Relaxed structures: I41/amd Sn(100) on R-3m Bi4Se3(0001)

7 cells of Sn(100) on 8 of Bi4Se3(0001), with [012] along [1-210]; the film is strained by +1.5% and −4.1% in the plane and +1.7% along its normal. The learned potential PET-MAD placed the film on the substrate, for up to three pairs of terminations. DFT then relaxed up to 6 Å on each side of the interface, with the rest of the substrate held and the rest of the film rigid, and the same atoms of each slab alone.

The interface (Bi32Se24Sn56), relaxed in r2SCAN+rVV10:
112
Lattice="8.5496 0 0 0 14.8084 0 0 0 38.4" pbc="T T F"
Se 0.002 0.004 7.662
Se 4.276 0.004 7.662
Se 2.139 3.707 7.662
Se 6.414 3.707 7.662
Se 0.002 7.409 7.662
Se 4.276 7.409 7.662
Se 2.139 11.111 7.662
Se 6.414 11.111 7.662
Bi 0.003 2.473 9.125
Bi 4.278 2.473 9.125
Bi 2.14 6.175 9.125
Bi 6.415 6.175 9.125
Bi 0.003 9.877 9.125
Bi 4.278 9.877 9.125
Bi 2.14 13.579 9.125
Bi 6.415 13.579 9.125
Se 2.14 1.237 11.021
Se 6.415 1.237 11.021
Se 0.002 4.939 11.021
Se 4.277 4.939 11.021
Se 2.14 8.642 11.021
Se 6.415 8.642 11.021
Se 0.002 12.344 11.021
Se 4.277 12.344 11.021
Bi 0 0 12.842
Bi 4.275 0 12.842
Bi 2.137 3.702 12.842
Bi 6.412 3.702 12.842
Bi 0 7.404 12.842
Bi 4.275 7.404 12.842
Bi 2.137 11.106 12.842
Bi 6.412 11.106 12.842
Se 4.278 2.465 14.363
Se 8.547 2.467 14.367
Se 2.139 6.178 14.365
Se 6.415 6.17 14.369
Se 0.002 9.87 14.363
Se 4.273 9.871 14.366
Se 2.139 13.574 14.369
Se 6.413 13.581 14.364
Bi 2.182 1.239 16.924
Bi 6.408 1.207 16.923
Bi 0.014 4.904 16.928
Bi 4.26 4.917 16.924
Bi 2.134 8.617 16.926
Bi 6.455 8.644 16.929
Bi 4.285 12.309 16.922
Bi 8.535 12.323 16.924
Bi 6.409 3.691 18.648
Bi 4.3 7.392 18.631
Bi 0.029 14.798 18.629
Bi 2.142 3.681 18.713
Bi 0.008 7.366 18.676
Bi 2.135 11.101 18.651
Bi 6.413 11.091 18.712
Bi 4.283 14.767 18.673
Sn 3.158 0.311 21.823
Sn 6.237 1.36 21.838
Sn 0.724 2.418 21.782
Sn 3.829 3.476 21.804
Sn 6.869 4.556 21.819
Sn 1.373 5.615 21.797
Sn 4.409 6.646 21.835
Sn 7.435 7.713 21.827
Sn 1.959 8.763 21.84
Sn 5.005 9.828 21.78
Sn 8.099 10.881 21.804
Sn 2.593 11.963 21.818
Sn 5.642 13.02 21.796
Sn 0.13 14.05 21.831
Sn 6.272 1.324 24.826
Sn 0.708 2.461 24.811
Sn 3.839 3.446 24.827
Sn 1.387 5.555 24.815
Sn 7.481 7.673 24.85
Sn 1.933 8.814 24.829
Sn 5.054 9.782 24.81
Sn 8.056 10.93 24.826
Sn 5.608 13.04 24.815
Sn 3.142 0.354 24.85
Sn 6.824 4.594 24.852
Sn 4.373 6.687 24.865
Sn 2.626 11.915 24.852
Sn 0.175 14.006 24.863
Sn 3.309 0.205 27.845
Sn 6.122 1.469 27.842
Sn 0.866 2.321 27.845
Sn 3.679 3.585 27.842
Sn 6.973 4.436 27.845
Sn 1.237 5.7 27.842
Sn 4.53 6.552 27.845
Sn 7.343 7.816 27.842
Sn 2.088 8.667 27.845
Sn 4.901 9.931 27.842
Sn 8.194 10.783 27.845
Sn 2.458 12.047 27.842
Sn 5.752 12.898 27.845
Sn 0.015 14.162 27.842
Sn 3.101 0.386 30.816
Sn 6.333 1.289 30.812
Sn 0.658 2.501 30.816
Sn 3.891 3.404 30.812
Sn 6.765 4.616 30.816
Sn 1.448 5.52 30.812
Sn 4.322 6.732 30.816
Sn 7.555 7.636 30.812
Sn 1.88 8.848 30.816
Sn 5.112 9.751 30.812
Sn 7.987 10.963 30.816
Sn 2.669 11.867 30.812
Sn 5.544 13.078 30.816
Sn 0.227 13.982 30.812

The strained slab of I41/amd Sn(100) alone (Sn56), relaxed in r2SCAN+rVV10:
56
Lattice="8.5496 0 0 0 14.8084 0 0 0 22.4" pbc="T T F"
Sn 3.182 0.306 6.69
Sn 6.251 1.357 6.688
Sn 0.739 2.422 6.69
Sn 3.808 3.473 6.688
Sn 6.846 4.537 6.69
Sn 1.366 5.589 6.689
Sn 4.403 6.652 6.69
Sn 7.473 7.704 6.688
Sn 1.961 8.768 6.69
Sn 5.029 9.819 6.689
Sn 8.068 10.884 6.689
Sn 2.587 11.935 6.689
Sn 5.625 12.998 6.689
Sn 0.144 14.051 6.689
Sn 3.162 0.343 9.676
Sn 6.274 1.322 9.674
Sn 0.719 2.459 9.676
Sn 3.832 3.438 9.674
Sn 6.826 4.574 9.676
Sn 1.389 5.553 9.675
Sn 4.383 6.69 9.676
Sn 7.495 7.669 9.674
Sn 1.94 8.805 9.676
Sn 5.053 9.784 9.675
Sn 8.047 10.921 9.675
Sn 2.61 11.9 9.675
Sn 5.605 13.036 9.676
Sn 0.167 14.016 9.675
Sn 3.312 0.202 12.688
Sn 6.125 1.466 12.686
Sn 0.869 2.317 12.688
Sn 3.682 3.581 12.686
Sn 6.976 4.433 12.688
Sn 1.24 5.697 12.686
Sn 4.534 6.548 12.688
Sn 7.346 7.812 12.686
Sn 2.091 8.664 12.688
Sn 4.904 9.928 12.686
Sn 8.198 10.779 12.688
Sn 2.461 12.043 12.686
Sn 5.755 12.895 12.688
Sn 0.018 14.159 12.686
Sn 3.104 0.382 15.66
Sn 6.336 1.286 15.656
Sn 0.661 2.498 15.66
Sn 3.894 3.401 15.656
Sn 6.768 4.613 15.66
Sn 1.451 5.517 15.656
Sn 4.326 6.729 15.66
Sn 7.558 7.632 15.656
Sn 1.883 8.844 15.66
Sn 5.115 9.748 15.656
Sn 7.99 10.96 15.66
Sn 2.672 11.863 15.656
Sn 5.547 13.075 15.66
Sn 0.23 13.979 15.656

The interface (Bi32Se24Sn56), relaxed in r2SCAN+rVV10:
112
Lattice="8.5496 0 0 0 14.8084 0 0 0 38.4" pbc="T T F"
Bi 2.138 1.234 7.676
Bi 6.413 1.234 7.676
Bi 0 4.936 7.676
Bi 4.275 4.936 7.676
Bi 2.138 8.638 7.676
Bi 6.413 8.638 7.676
Bi 0 12.34 7.676
Bi 4.275 12.34 7.676
Bi 0.002 0 9.424
Bi 4.276 0 9.424
Bi 2.139 3.702 9.424
Bi 6.414 3.702 9.424
Bi 0.002 7.404 9.424
Bi 4.276 7.404 9.424
Bi 2.139 11.106 9.424
Bi 6.414 11.106 9.424
Se 0.001 2.469 12.02
Se 4.276 2.469 12.02
Se 2.139 6.171 12.02
Se 6.414 6.171 12.02
Se 0.001 9.874 12.02
Se 4.276 9.874 12.02
Se 2.139 13.576 12.02
Se 6.414 13.576 12.02
Bi 2.137 1.234 13.521
Bi 6.412 1.234 13.521
Bi 0 4.936 13.521
Bi 4.275 4.936 13.521
Bi 2.137 8.638 13.521
Bi 6.412 8.638 13.521
Bi 0 12.34 13.521
Bi 4.275 12.34 13.521
Se 2.133 3.697 15.388
Se 6.418 3.693 15.389
Se 0 7.391 15.384
Se 4.278 7.397 15.38
Se 2.143 11.096 15.389
Se 6.408 11.102 15.388
Se 0.002 14.803 15.382
Se 4.275 14.796 15.386
Bi 4.279 2.466 17.232
Bi 8.536 2.472 17.212
Bi 2.139 6.149 17.215
Bi 6.422 6.169 17.215
Bi 0.005 9.869 17.231
Bi 4.262 9.875 17.209
Bi 2.147 13.573 17.214
Bi 6.414 13.553 17.215
Se 2.146 1.223 18.733
Se 6.406 1.234 18.736
Se 0.002 4.932 18.723
Se 4.272 4.923 18.734
Se 2.132 8.638 18.734
Se 6.422 8.628 18.734
Se 4.276 12.334 18.721
Se 8.548 12.326 18.732
Sn 2.735 0.895 21.835
Sn 5.797 1.939 21.833
Sn 3.347 4.06 21.83
Sn 6.404 5.127 21.835
Sn 0.928 6.176 21.839
Sn 3.97 7.238 21.826
Sn 7.018 8.294 21.831
Sn 1.513 9.352 21.836
Sn 7.61 11.467 21.834
Sn 2.141 12.525 21.837
Sn 5.19 13.581 21.839
Sn 8.256 14.637 21.823
Sn 0.28 2.996 21.854
Sn 4.563 10.394 21.853
Sn 0.273 3.027 24.842
Sn 3.362 4.018 24.847
Sn 6.389 5.151 24.832
Sn 0.944 6.158 24.841
Sn 3.956 7.268 24.824
Sn 4.589 10.367 24.84
Sn 7.589 11.486 24.848
Sn 2.15 12.493 24.834
Sn 5.17 13.627 24.842
Sn 8.27 14.612 24.822
Sn 2.735 0.915 24.871
Sn 5.805 1.926 24.861
Sn 7.057 8.26 24.872
Sn 1.486 9.389 24.864
Sn 2.865 0.787 27.849
Sn 5.678 2.051 27.846
Sn 0.422 2.903 27.849
Sn 3.235 4.167 27.846
Sn 6.529 5.018 27.849
Sn 0.792 6.282 27.846
Sn 4.086 7.134 27.849
Sn 6.899 8.398 27.846
Sn 1.644 9.249 27.849
Sn 4.457 10.513 27.846
Sn 7.75 11.364 27.849
Sn 2.014 12.629 27.846
Sn 5.308 13.48 27.849
Sn 8.121 14.744 27.846
Sn 2.657 0.967 30.82
Sn 5.889 1.871 30.816
Sn 0.214 3.083 30.82
Sn 3.446 3.986 30.816
Sn 6.321 5.198 30.82
Sn 1.004 6.102 30.816
Sn 3.878 7.314 30.82
Sn 7.111 8.217 30.816
Sn 1.436 9.429 30.82
Sn 4.668 10.333 30.816
Sn 7.543 11.545 30.82
Sn 2.225 12.448 30.816
Sn 5.1 13.66 30.82
Sn 8.332 14.564 30.816
